Relaxed structures: P-3m1 BaMg2P2(0001) on P-3m1 AgScSe2(0001)

3 cells of BaMg2P2(0001) on 4 of AgScSe2(0001), with [01-10] along [11-20]; the film is strained by +3.1% and +3.1% in the plane and −1.6% along its normal. The learned potential PET-MAD placed the film on the substrate, for up to three pairs of terminations. DFT then relaxed up to 6 Å on each side of the interface, with the rest of the substrate held and the rest of the film rigid, and the same atoms of each slab alone.

The interface (16 Ag, 9 Ba, 18 Mg, 18 P, 16 Sc and 32 Se atoms), relaxed in r2SCAN+rVV10:
109
Lattice="-7.7702 0 0 3.8851 -6.7291 0 0 0 60.48" pbc="T T F"
Ag 1.921 -3.366 6.554
Ag -0.022 -0.001 6.554
Se -3.848 -4.459 7.882
Se -0.033 -4.499 7.885
Se -5.79 -1.094 7.882
Se -1.976 -1.135 7.885
Sc 0.041 -6.698 9.386
Sc -1.901 -3.333 9.386
Sc 1.905 -3.381 9.478
Sc -0.037 -0.017 9.478
Se -1.936 -5.601 10.916
Se -3.878 -2.237 10.916
Se 1.942 -5.605 10.988
Se 0 -2.241 10.988
Ag -1.942 -3.365 12.716
Ag 1.942 -3.365 12.716
Ag -3.885 0 12.716
Ag 0 0 12.716
Se -3.885 -4.486 14.474
Se 0 -4.486 14.474
Se -5.828 -1.121 14.474
Se -1.942 -1.121 14.474
Sc -1.942 -3.365 16.012
Sc 1.942 -3.365 16.012
Sc -3.885 0 16.012
Sc 0 0 16.012
Se -1.942 -5.608 17.549
Se 1.942 -5.608 17.549
Se -3.885 -2.243 17.549
Se 0 -2.243 17.549
Ag -1.942 -3.365 19.307
Ag 1.942 -3.365 19.307
Ag -3.885 0 19.307
Ag 0 0 19.307
Se -3.885 -4.486 21.065
Se 0 -4.486 21.065
Se -5.828 -1.121 21.065
Se -1.942 -1.121 21.065
Sc -1.942 -3.365 22.603
Sc 1.942 -3.365 22.603
Sc -3.885 0 22.603
Sc 0 0 22.603
Se -1.942 -5.608 24.14
Se 1.942 -5.608 24.14
Se -3.885 -2.243 24.14
Se 0 -2.243 24.14
Ag -1.942 -3.365 25.898
Ag 1.942 -3.365 25.898
Ag -3.885 0 25.898
Ag 0 0 25.898
Se 0.006 -4.488 27.628
Se -1.937 -1.106 27.621
Se -3.874 -4.479 27.667
Se -5.816 -1.116 27.657
Sc 0.017 -6.718 29.129
Sc 1.924 -3.389 29.186
Sc -1.884 -3.315 29.183
Sc -0.013 -0.024 29.203
Se 1.952 -5.626 30.744
Se -2.025 -5.526 30.706
Se -3.882 -2.263 30.687
Se 0.07 -2.241 30.657
Ag -4.012 -0.05 32.158
Ag -1.999 -2.116 32.588
Mg -2.284 -4.77 33.329
Mg 2.162 -6.085 33.613
Mg -5.794 -1.866 33.618
P -4.485 -3.994 34.4
P -0.5 -1.581 34.402
P -0.609 -6.332 34.486
Ba 0.692 -4 36.411
Ba -3.103 -1.824 36.375
Ba -3.18 -6.253 36.526
P 2.016 -6.263 38.49
P -1.869 -4.02 38.49
P -5.754 -1.777 38.49
Mg -0.574 -6.264 39.239
Mg -4.459 -4.021 39.239
Mg -0.574 -1.778 39.239
Mg 2.015 -6.265 41.086
Mg -1.87 -4.022 41.086
Mg -5.755 -1.779 41.086
P -0.575 -6.264 41.836
P -4.46 -4.021 41.836
P -0.575 -1.778 41.836
Ba -3.165 -6.265 43.894
Ba 0.72 -4.022 43.894
Ba -3.165 -1.779 43.894
P 2.016 -6.263 45.948
P -1.869 -4.02 45.948
P -5.754 -1.777 45.948
Mg -0.574 -6.264 46.697
Mg -4.459 -4.021 46.697
Mg -0.574 -1.778 46.697
Mg 2.015 -6.265 48.544
Mg -1.87 -4.022 48.544
Mg -5.755 -1.779 48.544
P -0.575 -6.264 49.294
P -4.46 -4.021 49.294
P -0.575 -1.778 49.294
Ba -3.166 -6.265 51.328
Ba 0.72 -4.022 51.328
Ba -3.165 -1.779 51.328
P 2.014 -6.267 53.455
P -1.871 -4.024 53.455
P -5.756 -1.781 53.455
Mg -0.577 -6.263 53.961
Mg -4.462 -4.02 53.961
Mg -0.577 -1.777 53.961

The strained slab of P-3m1 BaMg2P2(0001) alone (9 Ba, 18 Mg and 18 P atoms), relaxed in r2SCAN+rVV10:
45
Lattice="-7.7702 0 0 3.8851 -6.7291 0 0 0 33.6" pbc="T T F"
Mg 2.029 -6.258 6.694
Mg -1.856 -4.015 6.694
Mg -5.741 -1.772 6.694
P -0.561 -6.258 7.226
P -4.446 -4.015 7.226
P -0.561 -1.772 7.226
Ba -3.15 -6.258 9.347
Ba 0.735 -4.015 9.347
Ba -3.15 -1.772 9.347
P 2.031 -6.257 11.4
P -1.854 -4.014 11.4
P -5.739 -1.771 11.4
Mg -0.558 -6.258 12.149
Mg -4.444 -4.015 12.149
Mg -0.558 -1.772 12.149
Mg 2.03 -6.26 13.995
Mg -1.855 -4.016 13.995
Mg -5.74 -1.773 13.995
P -0.56 -6.259 14.745
P -4.445 -4.016 14.745
P -0.56 -1.773 14.745
Ba -3.15 -6.259 16.803
Ba 0.735 -4.016 16.803
Ba -3.15 -1.773 16.803
P 2.031 -6.257 18.858
P -1.854 -4.014 18.858
P -5.739 -1.771 18.858
Mg -0.558 -6.258 19.607
Mg -4.444 -4.015 19.607
Mg -0.558 -1.772 19.607
Mg 2.03 -6.26 21.453
Mg -1.855 -4.016 21.453
Mg -5.74 -1.773 21.453
P -0.56 -6.259 22.203
P -4.445 -4.016 22.203
P -0.56 -1.773 22.203
Ba -3.15 -6.26 24.238
Ba 0.735 -4.016 24.238
Ba -3.15 -1.774 24.238
P 2.029 -6.261 26.364
P -1.856 -4.018 26.364
P -5.741 -1.775 26.364
Mg -0.562 -6.258 26.871
Mg -4.447 -4.015 26.871
Mg -0.562 -1.772 26.871
